Relaxed structures from a DFT study of CO2 adsorbed on Si-terminated IrSi(011) (axes b < a < c)

They can include metastable forms and reference structures, such as a clean host or a free molecule. Learned potentials proposed many of the starting structures, and made any amorphous part.

A slab (CIr48O2Si48), relaxed in rev-vdW-DF2 with the first 48 atoms held:
99
Lattice="13.176 0 0 -5.5698 11.9409 0 0 0 22.5" pbc="T T F"
Si 6.923 2.416 6
Si -0.296 2.818 6
Si 2.237 5.401 6
Si 8.194 5.803 6
Si -2.449 8.386 6
Si 3.507 8.788 6
Si 6.04 11.371 6
Si -1.179 11.774 6
Ir 0.398 0.6 6.788
Ir 4.62 2.107 6.788
Ir 8.888 3.585 6.788
Ir -0.066 5.092 6.788
Ir 4.201 6.571 6.788
Ir 8.423 8.078 6.788
Ir -0.485 9.556 6.788
Ir 3.737 11.063 6.788
Ir 6.696 0.194 7.05
Ir 10.963 1.672 7.05
Ir 2.009 3.179 7.05
Ir 6.277 4.657 7.05
Ir -2.677 6.164 7.05
Ir 1.59 7.643 7.05
Ir 5.812 9.15 7.05
Ir -3.096 10.628 7.05
Si 2.703 0.961 7.837
Si 8.66 1.364 7.837
Si 11.193 3.947 7.837
Si 3.973 4.349 7.837
Si 6.506 6.932 7.837
Si -0.713 7.334 7.837
Si 1.82 9.917 7.837
Si 7.777 10.319 7.837
Si 12.434 0.724 8.916
Si 5.215 1.126 8.916
Si 7.747 3.709 8.916
Si 0.528 4.111 8.916
Si 3.061 6.694 8.916
Si 9.018 7.096 8.916
Si -1.625 9.68 8.916
Si 4.331 10.082 8.916
Ir 10.131 0.415 9.704
Ir 1.222 1.894 9.704
Ir 5.444 3.401 9.704
Ir 9.712 4.879 9.704
Ir 0.758 6.386 9.704
Ir 5.025 7.864 9.704
Ir -3.929 9.371 9.704
Ir 0.339 10.849 9.704
Ir 7.523 1.503 9.913
Ir -1.375 2.976 9.91
Ir 2.823 4.474 9.906
Ir -1.854 7.47 9.908
Ir 2.428 8.944 9.904
Ir 6.635 10.46 9.913
Ir -2.261 11.932 9.914
Ir 7.117 5.962 9.95
Si 3.501 2.271 10.748
Si 9.508 2.648 10.73
Si -1.18 5.256 10.744
Si 4.811 5.646 10.673
Si 7.286 8.27 10.726
Si 0.126 8.621 10.732
Si 2.634 11.22 10.737
Si -4.552 11.606 10.746
Si 0.103 2.131 11.886
Si 6.104 2.479 11.887
Si 8.613 5.108 11.859
Si 1.427 5.455 11.876
Si 3.932 8.102 11.888
Si -3.227 8.472 11.88
Si -0.785 11.079 11.879
Si 5.256 11.437 11.886
Ir 1.608 7.804 12.545
Ir 6.845 0.271 12.571
Ir 10.968 1.841 12.581
Ir 2.155 3.25 12.609
Ir 6.292 4.807 12.61
Ir -2.532 6.253 12.591
Ir 5.956 9.227 12.635
Ir -3.085 10.795 12.605
Ir 3.68 5.844 12.675
Ir 7.985 7.291 12.719
Ir 4.188 1.325 12.79
Ir 8.366 2.869 12.784
Ir -0.501 4.323 12.809
Ir -0.994 8.839 12.806
Ir 3.312 10.287 12.804
Ir 7.487 11.827 12.799
Si 9.092 0.631 13.407
Si 1.847 1.044 13.427
Si 10.341 4.031 13.412
Si -0.273 6.607 13.41
Si 8.212 9.565 13.414
Si 0.982 9.997 13.403
Si 4.361 3.579 13.528
Si 5.658 7.036 13.537
C 5.857 4.96 14.563
O 5.112 4.024 15.113
O 5.93 6.135 15.136

A slab (CIr48O2Si48), relaxed in rev-vdW-DF2 with the first 48 atoms held:
99
Lattice="13.176 0 0 -5.5698 11.9409 0 0 0 22.5" pbc="T T F"
Si 6.923 2.416 6
Si -0.296 2.818 6
Si 2.237 5.401 6
Si 8.194 5.803 6
Si -2.449 8.386 6
Si 3.507 8.788 6
Si 6.04 11.371 6
Si -1.179 11.774 6
Ir 0.398 0.6 6.788
Ir 4.62 2.107 6.788
Ir 8.888 3.585 6.788
Ir -0.066 5.092 6.788
Ir 4.201 6.571 6.788
Ir 8.423 8.078 6.788
Ir -0.485 9.556 6.788
Ir 3.737 11.063 6.788
Ir 6.696 0.194 7.05
Ir 10.963 1.672 7.05
Ir 2.009 3.179 7.05
Ir 6.277 4.657 7.05
Ir -2.677 6.164 7.05
Ir 1.59 7.643 7.05
Ir 5.812 9.15 7.05
Ir -3.096 10.628 7.05
Si 2.703 0.961 7.837
Si 8.66 1.364 7.837
Si 11.193 3.947 7.837
Si 3.973 4.349 7.837
Si 6.506 6.932 7.837
Si -0.713 7.334 7.837
Si 1.82 9.917 7.837
Si 7.777 10.319 7.837
Si 12.434 0.724 8.916
Si 5.215 1.126 8.916
Si 7.747 3.709 8.916
Si 0.528 4.111 8.916
Si 3.061 6.694 8.916
Si 9.018 7.096 8.916
Si -1.625 9.68 8.916
Si 4.331 10.082 8.916
Ir 10.131 0.415 9.704
Ir 1.222 1.894 9.704
Ir 5.444 3.401 9.704
Ir 9.712 4.879 9.704
Ir 0.758 6.386 9.704
Ir 5.025 7.864 9.704
Ir -3.929 9.371 9.704
Ir 0.339 10.849 9.704
Ir 7.521 1.506 9.902
Ir -1.378 2.977 9.912
Ir 2.833 4.485 9.909
Ir -1.851 7.473 9.908
Ir 2.427 8.945 9.908
Ir 6.637 10.46 9.908
Ir -2.263 11.925 9.906
Ir 7.111 5.96 9.959
Si 3.509 2.276 10.731
Si 9.502 2.651 10.739
Si -1.175 5.259 10.747
Si 4.822 5.626 10.732
Si 7.311 8.259 10.733
Si 0.129 8.621 10.741
Si 2.631 11.23 10.733
Si -4.557 11.608 10.749
Si 0.11 2.149 11.888
Si 6.107 2.539 11.894
Si 8.611 5.137 11.88
Si 1.455 5.48 11.878
Si 3.917 8.12 11.875
Si -3.229 8.475 11.884
Si -0.776 11.094 11.877
Si 5.262 11.467 11.882
Ir 6.85 0.301 12.557
Ir 10.982 1.858 12.592
Ir 2.166 3.269 12.59
Ir -2.516 6.267 12.592
Ir 1.616 7.823 12.57
Ir 5.96 9.256 12.59
Ir -3.079 10.811 12.593
Ir 6.341 4.807 12.742
Ir 4.191 1.342 12.757
Ir 8.392 2.883 12.799
Ir -0.484 4.34 12.81
Ir 3.699 5.848 12.767
Ir 7.992 7.327 12.775
Ir -0.989 8.86 12.81
Ir 3.314 10.311 12.799
Ir 7.495 11.847 12.812
Si 9.099 0.647 13.409
Si 1.869 1.065 13.424
Si 10.36 4.051 13.419
Si -0.262 6.623 13.413
Si 5.64 7.054 13.408
Si 8.217 9.601 13.411
Si 0.988 10.025 13.405
Si 4.358 3.611 13.56
C 6.293 4.335 14.781
O 5.106 3.726 15.109
O 7.153 4.559 15.591

A slab (CIr48O2Si48), relaxed in rev-vdW-DF2 with the first 48 atoms held:
99
Lattice="13.176 0 0 -5.5698 11.9409 0 0 0 22.5" pbc="T T F"
Si 6.923 2.416 6
Si -0.296 2.818 6
Si 2.237 5.401 6
Si 8.194 5.803 6
Si -2.449 8.386 6
Si 3.507 8.788 6
Si 6.04 11.371 6
Si -1.179 11.774 6
Ir 0.398 0.6 6.788
Ir 4.62 2.107 6.788
Ir 8.888 3.585 6.788
Ir -0.066 5.092 6.788
Ir 4.201 6.571 6.788
Ir 8.423 8.078 6.788
Ir -0.485 9.556 6.788
Ir 3.737 11.063 6.788
Ir 6.696 0.194 7.05
Ir 10.963 1.672 7.05
Ir 2.009 3.179 7.05
Ir 6.277 4.657 7.05
Ir -2.677 6.164 7.05
Ir 1.59 7.643 7.05
Ir 5.812 9.15 7.05
Ir -3.096 10.628 7.05
Si 2.703 0.961 7.837
Si 8.66 1.364 7.837
Si 11.193 3.947 7.837
Si 3.973 4.349 7.837
Si 6.506 6.932 7.837
Si -0.713 7.334 7.837
Si 1.82 9.917 7.837
Si 7.777 10.319 7.837
Si 12.434 0.724 8.916
Si 5.215 1.126 8.916
Si 7.747 3.709 8.916
Si 0.528 4.111 8.916
Si 3.061 6.694 8.916
Si 9.018 7.096 8.916
Si -1.625 9.68 8.916
Si 4.331 10.082 8.916
Ir 10.131 0.415 9.704
Ir 1.222 1.894 9.704
Ir 5.444 3.401 9.704
Ir 9.712 4.879 9.704
Ir 0.758 6.386 9.704
Ir 5.025 7.864 9.704
Ir -3.929 9.371 9.704
Ir 0.339 10.849 9.704
Ir 7.518 1.515 9.898
Ir -1.375 2.976 9.896
Ir 2.833 4.483 9.909
Ir 7.112 5.955 9.905
Ir -1.849 7.469 9.911
Ir 6.636 10.455 9.899
Ir -2.262 11.928 9.909
Ir 2.448 8.984 9.976
Si 3.509 2.268 10.735
Si 9.503 2.655 10.725
Si -1.177 5.252 10.742
Si 4.817 5.622 10.734
Si 7.327 8.232 10.726
Si 0.126 8.618 10.741
Si 2.621 11.271 10.713
Si -4.561 11.604 10.729
Si 0.097 2.12 11.875
Si 6.119 2.46 11.875
Si 8.593 5.11 11.884
Si 1.439 5.447 11.886
Si 3.894 8.017 11.867
Si -3.244 8.442 11.882
Si -0.796 11.065 11.879
Si 5.209 11.428 11.889
Ir 6.861 0.237 12.53
Ir 10.956 1.833 12.528
Ir 5.957 9.192 12.528
Ir 2.153 3.237 12.586
Ir 6.285 4.804 12.567
Ir -2.535 6.228 12.589
Ir 1.571 7.771 12.576
Ir -3.105 10.787 12.571
Ir 4.187 1.311 12.784
Ir 8.348 2.851 12.776
Ir -0.505 4.298 12.793
Ir 3.681 5.82 12.801
Ir 7.992 7.293 12.795
Ir -1.017 8.831 12.796
Ir 3.299 10.162 12.784
Ir 7.458 11.811 12.777
Si 1.837 1.027 13.411
Si 4.411 3.587 13.417
Si 10.334 4 13.411
Si -0.29 6.577 13.42
Si 5.663 6.988 13.415
Si 8.192 9.58 13.395
Si 0.95 9.994 13.423
Si 9.051 0.668 13.485
C 3.768 10.585 14.765
O 3.788 11.912 15.035
O 3.947 9.717 15.577

A slab (CIr48O2Si48), relaxed in rev-vdW-DF2 with the first 48 atoms held:
99
Lattice="13.176 0 0 -5.5698 11.9409 0 0 0 22.5" pbc="T T F"
Si 6.923 2.416 6
Si -0.296 2.818 6
Si 2.237 5.401 6
Si 8.194 5.803 6
Si -2.449 8.386 6
Si 3.507 8.788 6
Si 6.04 11.371 6
Si -1.179 11.774 6
Ir 0.398 0.6 6.788
Ir 4.62 2.107 6.788
Ir 8.888 3.585 6.788
Ir -0.066 5.092 6.788
Ir 4.201 6.571 6.788
Ir 8.423 8.078 6.788
Ir -0.485 9.556 6.788
Ir 3.737 11.063 6.788
Ir 6.696 0.194 7.05
Ir 10.963 1.672 7.05
Ir 2.009 3.179 7.05
Ir 6.277 4.657 7.05
Ir -2.677 6.164 7.05
Ir 1.59 7.643 7.05
Ir 5.812 9.15 7.05
Ir -3.096 10.628 7.05
Si 2.703 0.961 7.837
Si 8.66 1.364 7.837
Si 11.193 3.947 7.837
Si 3.973 4.349 7.837
Si 6.506 6.932 7.837
Si -0.713 7.334 7.837
Si 1.82 9.917 7.837
Si 7.777 10.319 7.837
Si 12.434 0.724 8.916
Si 5.215 1.126 8.916
Si 7.747 3.709 8.916
Si 0.528 4.111 8.916
Si 3.061 6.694 8.916
Si 9.018 7.096 8.916
Si -1.625 9.68 8.916
Si 4.331 10.082 8.916
Ir 10.131 0.415 9.704
Ir 1.222 1.894 9.704
Ir 5.444 3.401 9.704
Ir 9.712 4.879 9.704
Ir 0.758 6.386 9.704
Ir 5.025 7.864 9.704
Ir -3.929 9.371 9.704
Ir 0.339 10.849 9.704
Ir 7.518 1.499 9.901
Ir -1.381 2.967 9.912
Ir 2.832 4.515 9.875
Ir 7.111 5.958 9.909
Ir -1.854 7.468 9.907
Ir 2.426 8.939 9.907
Ir 6.641 10.456 9.912
Ir 3.336 0.02 9.984
Si 3.497 2.328 10.619
Si 9.495 2.645 10.729
Si -1.179 5.251 10.721
Si 4.818 5.633 10.737
Si 7.308 8.239 10.736
Si 0.136 8.599 10.724
Si 2.634 11.22 10.725
Si -4.573 11.601 10.757
Si 0.069 2.063 11.902
Si 6.084 2.456 11.899
Si 8.562 5.079 11.878
Si 1.421 5.43 11.866
Si 3.894 8.074 11.883
Si -3.273 8.401 11.883
Si -0.806 10.96 11.864
Si 5.238 11.409 11.885
Ir 2.132 3.186 12.398
Ir 6.804 0.219 12.53
Ir -3.139 10.722 12.541
Ir 10.94 1.806 12.574
Ir 6.25 4.787 12.572
Ir -2.55 6.196 12.566
Ir 1.586 7.766 12.57
Ir 5.942 9.198 12.58
Ir 4.097 1.181 12.667
Ir 8.331 2.832 12.779
Ir -0.515 4.271 12.76
Ir 3.646 5.816 12.782
Ir 7.963 7.256 12.78
Ir -1.023 8.772 12.78
Ir 3.285 10.259 12.782
Ir 7.469 11.8 12.839
Si 9.053 0.598 13.389
Si 4.338 3.613 13.45
Si 10.317 3.992 13.403
Si -0.289 6.541 13.41
Si 5.63 6.972 13.415
Si 8.192 9.532 13.431
Si 0.957 9.948 13.412
Si 1.832 0.982 13.551
C 3.798 1.693 14.581
O 2.724 1.198 15.15
O 4.31 2.807 15.054
